Relaxed surfaces of Y4GaTe3 (P4122)

Miller indices refer to the conventional cell with roughly a = 8.7 Å, c = 12.3 Å. A slab's termination, or an adsorbate's site, needn't be the most stable one. Unless it was free, the lattice is the bulk crystal's, which may come from another functional.

A (110) slab (8 Ga, 24 Te and 32 Y atoms), relaxed in RPBE:
64
Lattice="12.3774 0 0 0 12.4103 0 0 0 24.8572" pbc="T T F"
Te 3.088 1.57 7.505
Te 6.195 10.84 7.505
Te 9.284 1.512 7.641
Te 6.147 4.654 7.575
Te 3.136 7.756 7.575
Te 12.376 10.898 7.641
Ga 12.355 4.689 7.689
Ga 9.306 7.721 7.689
Y 9.395 4.758 7.937
Y 12.265 7.652 7.937
Y 12.364 1.79 7.968
Y 2.862 4.663 7.998
Y 6.421 7.747 7.998
Y 9.296 10.62 7.968
Y 6.191 1.539 8.166
Y 3.092 10.871 8.166
Y 12.371 4.664 10.581
Y 9.289 7.747 10.581
Y 3.244 1.421 10.793
Y 6.178 4.383 10.772
Y 3.106 8.027 10.772
Y 6.039 10.99 10.793
Y 9.112 1.526 10.938
Y 0.171 10.884 10.938
Ga 6.183 1.516 10.959
Te 12.362 1.575 10.954
Te 9.273 4.645 10.975
Te 3.093 4.711 11.033
Te 6.19 7.7 11.033
Te 0.01 7.766 10.975
Te 9.298 10.836 10.954
Ga 3.1 10.895 10.959
Te 0.001 4.711 13.824
Te 9.282 7.7 13.824
Y 6.36 1.526 13.92
Ga 9.289 1.516 13.898
Te 3.109 1.575 13.903
Te 6.199 4.645 13.882
Te 3.084 7.766 13.882
Te 6.174 10.836 13.903
Y 2.923 10.884 13.92
Ga 12.372 10.895 13.898
Y 12.228 1.421 14.064
Y 9.294 4.383 14.086
Y 12.366 8.027 14.086
Y 9.433 10.99 14.064
Y 3.1 4.664 14.276
Y 6.183 7.747 14.276
Y 9.281 1.539 16.691
Y 0.002 10.871 16.691
Y 3.107 1.79 16.889
Y 0.232 4.663 16.859
Y 6.076 4.758 16.92
Y 3.207 7.652 16.92
Y 9.051 7.747 16.859
Y 6.176 10.62 16.889
Te 6.187 1.512 17.216
Ga 3.117 4.689 17.168
Ga 6.166 7.721 17.168
Te 3.096 10.898 17.216
Te 9.325 4.654 17.282
Te 12.336 7.756 17.282
Te 0.007 1.57 17.352
Te 9.276 10.84 17.352
